Relaxed surfaces of Cu3Pb (P4/nmm)

Miller indices refer to the conventional cell with roughly a = 3.5 Å, c = 10.6 Å. A slab's termination, or an adsorbate's site, needn't be the most stable one. Unless it was free, the lattice is the bulk crystal's, which may come from another functional.

A (001) slab (6 Cu and 2 Pb atoms), relaxed in r2SCAN:
8
Lattice="3.5169 0 0 0 3.5169 0 0 0 22.5699" pbc="T T F"
Pb 1.758 0 7.192
Cu 0 0 9.442
Cu 1.758 1.758 9.442
Cu 1.758 0 11.248
Cu 0 1.758 11.321
Cu 0 0 13.128
Cu 1.758 1.758 13.128
Pb 0 1.758 15.378

A (101) slab (24 Cu and 8 Pb atoms), relaxed in r2SCAN:
32
Lattice="3.5169 0 0 0 11.3343 0 0 0 27.253" pbc="T T F"
Cu 0 8.806 7.386
Cu 1.758 10.438 7.938
Pb 0 6.025 8.087
Cu 0 0.758 8.557
Pb 1.758 2.873 8.901
Cu 1.758 8.092 8.916
Cu 0 9.827 9.571
Cu 1.758 0.22 10.161
Cu 0 7.492 10.549
Cu 1.758 9.233 11.207
Pb 0 4.78 11.315
Cu 0 10.948 11.82
Cu 1.758 6.893 12.191
Pb 1.758 1.79 12.418
Cu 0 8.615 12.815
Cu 1.758 10.395 13.464
Cu 0 6.272 13.789
Cu 1.758 8.052 14.438
Pb 0 3.543 14.835
Cu 0 9.773 15.062
Cu 1.758 5.718 15.433
Pb 1.758 0.552 15.938
Cu 0 7.434 16.046
Cu 1.758 9.175 16.704
Cu 0 5.112 17.092
Cu 1.758 6.84 17.682
Cu 0 8.574 18.337
Pb 0 2.459 18.352
Cu 1.758 4.575 18.696
Pb 1.758 10.642 19.166
Cu 0 6.229 19.315
Cu 1.758 7.861 19.867

A (112) slab (30 Cu and 10 Pb atoms), relaxed in r2SCAN:
40
Lattice="4.9736 0 0 0 11.8673 0 0 0 24.5516" pbc="T T F"
Pb 1.243 3.335 7.349
Cu 0.028 0.833 7.655
Cu 2.459 0.833 7.655
Cu 1.243 10.571 7.887
Cu 3.73 10.589 7.89
Pb 3.73 5.923 8.06
Cu 2.489 8.456 8.167
Cu 4.971 8.456 8.167
Pb 3.73 2.411 9.508
Cu 2.5 11.595 9.846
Cu 4.96 11.595 9.846
Cu 1.243 9.414 10.106
Cu 3.73 9.402 10.114
Pb 1.243 4.688 10.297
Cu 2.49 7.197 10.3
Cu 4.97 7.197 10.3
Pb 1.243 1.159 11.885
Cu 0.003 10.433 12.049
Cu 2.483 10.433 12.049
Cu 1.243 8.215 12.276
Cu 3.73 8.225 12.276
Cu 2.49 6.006 12.503
Cu 4.97 6.006 12.503
Pb 3.73 3.413 12.667
Cu 0.004 9.242 14.251
Cu 2.483 9.242 14.251
Pb 3.73 11.752 14.254
Cu 1.243 7.038 14.438
Cu 3.73 7.025 14.445
Cu 0.013 4.844 14.706
Cu 2.473 4.844 14.706
Pb 1.243 2.161 15.044
Cu 0.002 7.983 16.384
Cu 2.485 7.983 16.384
Pb 1.243 10.516 16.491
Cu 1.243 5.851 16.662
Cu 3.73 5.869 16.664
Cu 2.515 3.739 16.897
Cu 4.945 3.739 16.897
Pb 3.73 1.237 17.202

A (113) slab (30 Cu and 10 Pb atoms), relaxed in r2SCAN:
40
Lattice="4.9736 0 0 2.4868 13.1055 0 0 0 23.1484" pbc="T T F"
Pb 3.719 5.262 7.095
Cu 2.471 7.707 7.586
Cu 4.959 7.706 7.585
Cu 3.715 9.847 7.696
Cu 6.201 9.835 7.687
Pb 3.707 1.367 7.78
Cu 2.446 11.964 7.78
Cu 4.979 11.964 7.783
Pb 1.244 3.605 8.906
Cu 2.479 6.087 9.462
Cu 4.968 6.085 9.463
Cu 3.718 8.287 9.666
Cu 6.205 8.306 9.668
Cu 2.485 10.493 9.792
Cu 4.954 10.495 9.796
Pb 1.225 0.029 9.913
Pb 3.722 1.993 11.023
Cu 2.484 4.524 11.383
Cu 4.995 4.519 11.382
Cu 3.731 6.737 11.582
Cu 6.217 6.733 11.567
Cu 2.489 8.947 11.766
Cu 4.953 8.951 11.766
Pb 6.225 11.477 12.126
Pb 1.262 0.336 13.235
Cu 2.489 2.977 13.356
Cu 4.994 2.976 13.353
Cu 1.255 5.183 13.482
Cu 3.743 5.165 13.481
Cu 2.494 7.384 13.687
Cu 4.979 7.386 13.686
Pb 3.729 9.866 14.243
Cu 2.528 1.506 15.369
Cu 4.968 1.507 15.365
Pb 6.24 12.103 15.368
Cu 1.258 3.623 15.452
Cu 3.746 3.635 15.462
Cu 2.502 5.763 15.563
Cu 4.988 5.765 15.563
Pb 6.228 8.208 16.054

A (102) slab (24 Cu and 8 Pb atoms), relaxed in r2SCAN:
32
Lattice="3.5169 0 0 0 12.8674 0 0 0 26.7207" pbc="T T F"
Pb 0 5.116 7.472
Cu 0 7.935 7.571
Cu 1.758 9.338 8.563
Cu 1.758 6.829 8.843
Cu 0 10.719 9.583
Cu 0 8.293 9.964
Pb 0 2.97 10.085
Cu 0 5.8 10.228
Pb 1.758 12.698 10.223
Cu 1.758 9.777 11.03
Cu 1.758 7.262 11.37
Cu 1.758 4.717 11.543
Cu 0 8.714 12.444
Cu 0 6.179 12.694
Cu 0 3.634 12.857
Pb 0 0.739 13.011
Pb 1.758 10.578 13.709
Cu 1.758 7.683 13.864
Cu 1.758 5.137 14.027
Cu 1.758 2.602 14.277
Cu 0 6.6 15.178
Cu 0 4.054 15.35
Cu 0 1.539 15.691
Cu 1.758 5.516 16.493
Pb 0 11.487 16.497
Pb 1.758 8.347 16.635
Cu 1.758 3.023 16.757
Cu 1.758 0.598 17.138
Cu 0 4.487 17.878
Cu 0 1.979 18.158
Cu 1.758 3.381 19.149
Pb 1.758 6.201 19.249

A (214) slab (48 Cu and 16 Pb atoms), relaxed in r2SCAN:
64
Lattice="7.8639 0 0 3.1456 12.477 0 0 0 25.0872" pbc="T T F"
Cu 3.221 4.34 7.438
Pb 4.038 6.995 7.365
Cu 4.792 2.484 7.748
Cu 5.569 4.799 8.035
Cu 6.357 0.613 8.151
Pb 3.105 10.79 8.235
Cu 7.124 2.913 8.328
Cu 0.815 1.006 8.592
Cu 7.921 5.23 8.634
Pb 8.811 8.008 8.585
Cu 1.597 3.312 8.95
Cu 3.163 1.426 9.227
Cu 2.383 5.728 9.259
Pb 7.689 11.494 9.35
Cu 3.936 3.774 9.669
Pb 5.534 8.867 9.819
Cu 4.754 6.172 9.944
Cu 5.476 1.824 10.024
Cu 6.334 4.213 10.32
Cu 7.13 6.623 10.506
Cu 7.889 2.253 10.643
Cu 8.692 4.638 10.937
Pb 4.711 12.328 10.926
Cu 9.445 7.047 11.184
Pb 10.157 9.785 11.236
Cu 2.387 2.659 11.293
Cu 3.164 5.086 11.596
Cu 3.927 7.514 11.848
Cu 4.752 3.157 11.963
Cu 5.523 5.554 12.236
Cu 6.269 7.949 12.447
Pb 6.258 0.762 12.456
Cu 7.099 3.55 12.641
Pb 7.111 10.737 12.631
Cu 7.846 5.945 12.851
Cu 8.617 8.342 13.124
Cu 1.577 3.985 13.239
Cu 2.341 6.413 13.491
Cu 3.117 8.84 13.794
Pb 3.212 1.714 13.851
Cu 3.924 4.452 13.903
Cu 4.677 6.861 14.151
Pb 3.94 11.648 14.161
Cu 5.48 9.245 14.444
Cu 6.239 4.876 14.582
Cu 7.035 7.286 14.768
Cu 8.615 5.327 15.143
Cu 7.893 9.675 15.064
Pb 7.835 2.632 15.268
Cu 9.433 7.724 15.419
Pb 5.68 0.005 15.738
Cu 3.122 5.77 15.829
Cu 10.206 10.073 15.86
Cu 3.907 8.187 16.138
Pb 4.558 3.491 16.502
Cu 5.448 6.269 16.453
Cu 4.69 10.493 16.495
Cu 6.245 8.585 16.76
Pb 2.4 0.709 16.852
Cu 7.012 10.886 16.936
Cu 7.799 6.7 17.052
Cu 8.576 9.014 17.339
Cu 2.284 7.159 17.65
Pb 1.466 4.504 17.722

A (305) slab (60 Cu and 20 Pb atoms), relaxed in r2SCAN with the first 36 atoms held:
80
Lattice="3.5169 0 0 0 36.7978 0 0 0 26.9754" pbc="T T F"
Cu 1.758 7.795 11.176
Cu 0 30.154 11.329
Cu 1.758 34.198 11.527
Cu 0 19.76 11.68
Cu 1.758 5.342 11.844
Pb 0 27.336 11.798
Cu 0 9.386 12.042
Pb 1.758 24.19 12.088
Cu 1.758 31.767 12.206
Cu 0 17.328 12.359
Cu 1.758 21.372 12.557
Cu 0 6.934 12.71
Pb 0 14.51 12.828
Cu 1.758 29.314 12.874
Pb 1.758 11.364 13.118
Cu 0 33.358 13.072
Cu 1.758 18.94 13.236
Cu 0 4.502 13.389
Cu 1.758 8.546 13.587
Cu 0 30.905 13.739
Pb 0 1.684 13.857
Cu 1.758 16.488 13.904
Cu 0 20.532 14.102
Pb 1.758 35.336 14.148
Cu 1.758 6.114 14.266
Cu 0 28.474 14.418
Cu 1.758 32.518 14.616
Cu 0 18.079 14.769
Cu 1.758 3.662 14.933
Pb 0 25.656 14.887
Cu 0 7.706 15.131
Pb 1.758 22.51 15.177
Cu 1.758 30.086 15.295
Cu 0 15.648 15.448
Cu 1.758 19.691 15.646
Cu 0 5.253 15.799
Cu 0 8.002 7.34
Pb 0 5.151 7.698
Cu 1.758 9.548 8.156
Cu 0 31.94 8.353
Pb 0 29.123 8.727
Cu 1.758 7.07 8.751
Cu 0 11.083 9.068
Cu 1.758 33.488 9.153
Cu 0 19.102 9.364
Cu 0 8.667 9.651
Pb 0 16.238 9.714
Cu 1.758 31.026 9.776
Pb 1.758 13.063 10.018
Cu 0 35.026 10.043
Cu 1.758 20.63 10.184
Cu 0 6.216 10.304
Cu 1.758 10.261 10.545
Pb 0 3.419 10.642
Cu 0 32.615 10.672
Cu 1.758 18.165 10.793
Pb 1.758 0.196 11.03
Cu 0 22.183 11.074
Pb 0 12.852 15.945
Cu 1.758 27.663 15.901
Cu 0 31.681 16.182
Pb 1.758 9.629 16.333
Cu 1.758 17.231 16.303
Cu 0 2.787 16.43
Cu 1.758 6.831 16.671
Cu 0 29.216 16.792
Cu 1.758 14.82 16.933
Pb 0 36.782 16.957
Cu 0 18.82 17.2
Cu 1.758 4.381 17.324
Pb 1.758 33.608 17.262
Cu 1.758 30.744 17.611
Cu 0 16.357 17.823
Cu 1.758 1.965 17.908
Cu 0 5.978 18.225
Pb 1.758 20.723 18.248
Cu 1.758 17.906 18.623
Cu 0 3.5 18.82
Pb 1.758 7.897 19.278
Cu 1.758 5.046 19.636

A (203) slab (42 Cu and 14 Pb atoms), relaxed in r2SCAN with the first 22 atoms held:
56
Lattice="3.5169 0 0 0 23.9938 0 0 0 27.0787" pbc="T T F"
Pb 1.758 0.567 11.383
Cu 1.758 5.72 11.948
Cu 0 17.717 11.948
Cu 0 9.768 11.972
Cu 1.758 21.765 11.972
Pb 0 14.921 12.537
Cu 0 7.347 12.745
Cu 1.758 19.365 12.755
Pb 1.758 11.791 12.962
Cu 0 4.947 13.527
Cu 1.758 16.944 13.527
Cu 1.758 8.995 13.552
Cu 0 20.992 13.552
Pb 0 2.151 14.116
Cu 1.758 6.595 14.334
Cu 0 18.571 14.324
Pb 1.758 23.014 14.542
Cu 1.758 4.173 15.107
Cu 0 8.222 15.131
Cu 0 16.17 15.107
Cu 1.758 20.219 15.131
Pb 0 13.375 15.696
Cu 0 8.181 7.349
Pb 0 5.351 7.834
Cu 1.758 9.768 8.089
Cu 1.758 7.32 8.799
Cu 0 11.344 8.923
Cu 0 19.387 8.897
Pb 0 16.548 9.35
Cu 0 8.956 9.623
Cu 1.758 20.954 9.639
Pb 1.758 13.369 9.759
Cu 0 6.537 10.383
Cu 1.758 10.591 10.439
Cu 1.758 18.516 10.356
Cu 0 22.541 10.467
Pb 0 3.749 10.851
Cu 1.758 8.163 11.199
Cu 0 20.149 11.188
Cu 0 5.779 15.88
Cu 1.758 17.787 15.891
Pb 1.758 10.193 16.228
Cu 0 3.351 16.639
Cu 1.758 15.395 16.612
Cu 1.758 7.405 16.696
Cu 0 19.42 16.723
Pb 0 0.573 17.32
Cu 0 16.981 17.44
Cu 1.758 4.986 17.455
Pb 1.758 21.388 17.729
Cu 1.758 2.598 18.156
Cu 1.758 18.548 18.182
Cu 0 6.622 18.279
Cu 0 4.174 18.989
Pb 1.758 8.591 19.245
Cu 1.758 5.761 19.729

A (304) slab (60 Cu and 20 Pb atoms), relaxed in r2SCAN with the first 34 atoms held:
80
Lattice="3.5169 0 0 0 35.2529 0 0 0 27.1618" pbc="T T F"
Cu 1.758 22.133 11.353
Cu 0 18.088 11.51
Pb 1.758 0.93 11.714
Cu 0 31.734 11.695
Cu 0 10.148 11.89
Cu 1.758 6.103 12.047
Pb 0 15.321 12.224
Cu 1.758 19.77 12.242
Cu 1.758 33.416 12.427
Cu 0 29.371 12.585
Cu 0 7.764 12.77
Pb 1.758 12.213 12.788
Cu 0 21.432 12.965
Cu 1.758 17.386 13.122
Pb 0 26.605 13.298
Cu 1.758 31.054 13.317
Cu 1.758 9.447 13.502
Cu 0 5.401 13.659
Cu 0 19.047 13.845
Pb 1.758 23.496 13.863
Cu 0 32.715 14.04
Cu 1.758 28.669 14.197
Pb 0 2.635 14.373
Cu 1.758 7.084 14.392
Cu 1.758 20.73 14.577
Cu 0 16.684 14.734
Cu 0 30.33 14.92
Pb 1.758 34.779 14.938
Cu 0 8.745 15.115
Cu 1.758 4.699 15.272
Pb 0 13.918 15.448
Cu 1.758 18.367 15.467
Cu 1.758 32.013 15.652
Cu 0 27.967 15.809
Cu 0 8.35 7.345
Pb 0 5.54 7.956
Cu 1.758 9.972 8.013
Cu 0 19.603 8.39
Cu 1.758 7.555 8.829
Cu 0 11.587 8.774
Pb 0 16.783 8.968
Cu 1.758 21.198 9.058
Cu 0 30.87 9.449
Pb 1.758 13.651 9.53
Cu 0 9.231 9.58
Cu 0 22.812 9.789
Cu 1.758 18.796 9.884
Pb 0 28.042 10.061
Cu 1.758 32.477 10.131
Cu 1.758 10.903 10.321
Cu 0 6.846 10.447
Cu 0 20.471 10.643
Pb 1.758 24.86 10.552
Cu 1.758 30.068 10.949
Cu 0 34.104 10.891
Pb 0 4.081 11.037
Cu 1.758 8.51 11.189
Cu 0 6.338 15.973
Pb 1.758 10.767 16.125
Cu 0 20.033 16.213
Cu 1.758 15.996 16.271
Cu 1.758 29.629 16.519
Pb 0 25.24 16.61
Cu 1.758 8.001 16.715
Cu 0 3.945 16.841
Cu 0 17.624 17.031
Pb 1.758 22.058 17.101
Cu 0 31.305 17.277
Cu 1.758 27.289 17.373
Pb 0 1.197 17.632
Cu 1.758 5.617 17.582
Cu 1.758 19.23 17.713
Cu 0 28.903 18.104
Pb 1.758 33.318 18.194
Cu 0 7.293 18.333
Cu 1.758 3.261 18.388
Cu 1.758 30.497 18.772
Cu 0 4.875 19.149
Pb 1.758 9.308 19.206
Cu 1.758 6.498 19.817

A (101) slab (54 Cu and 18 Pb atoms), relaxed in r2SCAN:
72
Lattice="3.5169 0 0 0 33.0809 0 0 0 24.932" pbc="T T F"
Pb 0 17.123 7.47
Cu 0 9.283 7.649
Cu 1.758 19.18 8.011
Cu 0 31.217 8.034
Cu 1.758 10.899 8.185
Cu 0 20.9 8.16
Cu 1.758 22.604 8.323
Pb 0 6.52 8.428
Cu 1.758 32.871 8.548
Cu 0 12.53 8.717
Pb 0 28.454 8.883
Pb 1.758 14.635 8.957
Cu 0 1.443 9.103
Cu 1.758 8.592 9.205
Pb 1.758 3.549 9.412
Cu 1.758 30.558 9.584
Cu 0 18.905 9.692
Cu 0 10.339 9.83
Cu 1.758 20.768 9.896
Cu 0 22.611 10.029
Pb 1.758 24.827 10.131
Cu 0 32.308 10.19
Cu 1.758 12.115 10.396
Cu 1.758 0.986 10.759
Cu 0 8.029 10.859
Pb 0 16.506 11.22
Cu 0 30.018 11.246
Cu 1.758 18.772 11.42
Cu 1.758 9.799 11.46
Cu 0 20.578 11.601
Pb 0 5.362 11.813
Cu 1.758 22.436 11.784
Cu 1.758 31.769 11.841
Cu 0 11.539 12.034
Pb 0 27.334 12.125
Cu 0 0.409 12.402
Cu 1.758 7.503 12.53
Pb 1.758 13.658 12.807
Cu 1.758 29.453 12.898
Pb 1.758 2.549 13.119
Cu 0 9.223 13.091
Cu 0 18.556 13.148
Cu 1.758 20.414 13.331
Cu 0 22.22 13.512
Cu 0 31.193 13.472
Cu 1.758 10.974 13.686
Pb 1.758 24.486 13.712
Cu 1.758 32.963 14.073
Cu 0 6.925 14.173
Cu 0 28.878 14.536
Cu 1.758 8.684 14.742
Pb 0 16.165 14.801
Cu 1.758 18.381 14.903
Cu 0 20.225 15.036
Cu 1.758 30.654 15.102
Cu 1.758 22.087 15.24
Cu 0 10.434 15.348
Pb 0 4.362 15.52
Cu 0 32.4 15.727
Cu 1.758 6.468 15.829
Pb 1.758 12.538 16.049
Pb 0 26.358 15.975
Cu 1.758 28.462 16.215
Cu 0 8.121 16.384
Pb 1.758 1.392 16.504
Cu 0 18.388 16.609
Cu 0 30.093 16.747
Cu 1.758 20.092 16.772
Cu 1.758 9.775 16.898
Cu 0 21.812 16.921
Cu 1.758 31.709 17.283
Pb 1.758 23.869 17.462

A (302) slab (84 Cu and 28 Pb atoms), relaxed in r2SCAN:
112
Lattice="3.5169 0 0 0 33.0809 0 0 0 30.6594" pbc="T T F"
Cu 0 9.115 7.345
Pb 0 17.55 7.309
Cu 1.758 10.795 7.737
Cu 1.758 19.62 7.954
Cu 0 12.504 8.191
Cu 0 21.352 8.271
Pb 0 6.418 8.357
Pb 1.758 14.664 8.375
Cu 0 30.812 8.46
Cu 1.758 23.038 8.612
Cu 1.758 32.505 8.839
Cu 1.758 8.561 8.943
Cu 0 1.147 9.284
Pb 1.758 3.301 9.45
Cu 0 10.348 9.422
Pb 0 28.124 9.499
Cu 0 19.248 9.601
Cu 1.758 12.12 9.845
Cu 1.758 21.053 9.984
Cu 1.758 30.278 10.059
Cu 0 22.87 10.31
Cu 0 32.067 10.521
Cu 0 8.132 10.648
Pb 1.758 25.077 10.603
Pb 0 16.699 10.672
Cu 1.758 0.762 10.932
Cu 1.758 9.911 11.11
Cu 1.758 18.917 11.31
Cu 0 11.677 11.555
Pb 0 5.517 11.675
Cu 0 20.71 11.683
Cu 0 29.858 11.768
Pb 1.758 13.882 11.976
Cu 1.758 22.517 12.049
Cu 1.758 31.646 12.212
Cu 1.758 7.701 12.356
Cu 0 0.343 12.641
Cu 0 9.465 12.798
Pb 0 27.265 12.86
Pb 1.758 2.584 12.986
Cu 0 18.53 12.966
Cu 1.758 11.264 13.244
Cu 1.758 20.359 13.392
Cu 1.758 29.443 13.486
Cu 0 22.135 13.785
Cu 0 31.208 13.901
Cu 0 7.259 14.018
Pb 0 15.945 14.174
Pb 1.758 24.356 14.186
Cu 1.758 33.023 14.312
Cu 1.758 9.068 14.495
Cu 1.758 18.152 14.655
Cu 0 10.836 14.938
Cu 0 19.94 15.065
Pb 0 4.669 15.175
Cu 0 29.002 15.163
Pb 1.758 13.023 15.485
Cu 1.758 21.771 15.496
Cu 1.758 30.833 15.594
Cu 1.758 6.856 15.721
Cu 0 32.621 16.004
Cu 0 8.624 16.165
Cu 0 17.75 16.347
Pb 1.758 1.747 16.486
Pb 0 26.417 16.474
Cu 1.758 10.433 16.641
Cu 1.758 19.564 16.758
Cu 1.758 28.638 16.875
Cu 0 21.33 17.173
Cu 0 30.414 17.267
Cu 0 6.428 17.416
Pb 0 15.108 17.673
Cu 1.758 32.243 17.694
Pb 1.758 23.508 17.799
Cu 1.758 8.227 17.862
Cu 1.758 17.349 18.018
Cu 0 9.991 18.304
Cu 0 19.127 18.448
Cu 0 28.256 18.61
Pb 0 3.81 18.684
Cu 1.758 20.915 18.892
Pb 1.758 12.175 18.984
Cu 1.758 30.063 18.976
Cu 1.758 6.015 19.105
Cu 0 31.855 19.349
Cu 0 7.781 19.55
Cu 0 16.931 19.728
Pb 1.758 0.993 19.987
Cu 1.758 9.56 20.011
Cu 1.758 18.706 20.138
Pb 0 25.696 20.056
Cu 1.758 27.903 20.349
Cu 0 20.495 20.601
Cu 0 29.72 20.676
Cu 0 5.572 20.814
Cu 1.758 31.525 21.058
Cu 1.758 7.344 21.237
Pb 0 14.391 21.209
Pb 1.758 22.649 21.16
Cu 1.758 16.545 21.376
Cu 0 9.131 21.716
Cu 0 18.268 21.82
Cu 0 27.735 22.047
Cu 1.758 19.961 22.199
Pb 0 3.028 22.284
Pb 1.758 11.274 22.302
Cu 1.758 29.421 22.388
Cu 1.758 5.188 22.469
Cu 0 31.153 22.705
Cu 0 6.897 22.922
Cu 1.758 8.577 23.314
Pb 1.758 0.142 23.35

A (225) slab (60 Cu and 20 Pb atoms), relaxed in r2SCAN:
80
Lattice="4.9736 0 0 2.4868 24.8796 0 0 0 24.4442" pbc="T T F"
Pb 3.74 4.316 7.368
Pb 3.736 19.929 7.395
Cu 2.519 1.797 7.502
Cu 4.955 1.796 7.5
Cu 6.223 24.543 7.563
Cu 3.737 24.551 7.561
Cu 2.491 22.411 7.656
Cu 4.982 22.41 7.657
Pb 1.247 6.819 8.289
Pb 3.729 16.095 8.363
Cu 2.506 13.592 8.527
Cu 4.944 13.592 8.528
Cu 1.24 11.477 8.613
Cu 3.727 11.46 8.598
Cu 2.482 9.329 8.665
Cu 4.972 9.328 8.667
Pb 6.225 18.443 9.313
Pb 1.249 3.221 9.455
Cu 2.475 0.498 9.599
Cu 4.996 0.498 9.599
Cu 2.488 20.964 9.674
Cu 4.986 20.964 9.674
Cu 3.736 23.162 9.678
Cu 6.223 23.193 9.673
Pb 3.729 5.384 10.427
Pb 6.214 14.95 10.555
Cu 2.477 7.874 10.66
Cu 4.982 7.872 10.662
Cu 1.242 10.097 10.698
Cu 3.728 10.098 10.693
Cu 2.479 12.302 10.651
Cu 4.978 12.299 10.651
Pb 3.728 17.012 11.547
Cu 2.483 19.563 11.708
Cu 4.988 19.562 11.708
Cu 3.736 21.796 11.731
Cu 6.222 21.79 11.721
Cu 2.492 24.012 11.694
Cu 4.979 24.011 11.695
Pb 3.732 1.721 11.764
Pb 1.242 3.884 12.68
Cu 2.481 6.473 12.749
Cu 4.969 6.472 12.75
Cu 1.238 8.693 12.723
Cu 3.725 8.688 12.713
Cu 2.473 10.922 12.736
Cu 4.977 10.92 12.736
Pb 3.732 13.472 12.897
Cu 6.219 20.387 13.746
Cu 2.483 18.184 13.793
Cu 4.981 18.182 13.793
Cu 3.733 20.386 13.751
Cu 2.478 22.611 13.782
Cu 4.984 22.61 13.784
Pb 6.22 15.534 13.89
Pb 1.245 0.22 14.017
Cu 2.498 5.107 14.845
Cu 4.951 5.106 14.845
Cu 1.237 7.291 14.771
Cu 3.724 7.322 14.767
Cu 2.474 9.52 14.77
Cu 4.972 9.519 14.771
Pb 3.725 2.384 14.989
Pb 1.236 12.041 15.131
Cu 3.734 19.024 15.846
Cu 6.221 19.007 15.831
Cu 2.488 21.156 15.777
Cu 4.979 21.155 15.779
Cu 2.516 16.892 15.917
Cu 4.954 16.892 15.918
Pb 3.731 14.389 16.082
Pb 6.213 23.665 16.155
Cu 2.478 8.073 16.787
Cu 4.97 8.073 16.788
Cu 2.454 3.807 16.943
Cu 4.992 3.808 16.944
Cu 1.237 5.941 16.881
Cu 3.724 5.933 16.883
Pb 3.725 10.555 17.05
Pb 1.233 1.288 17.076
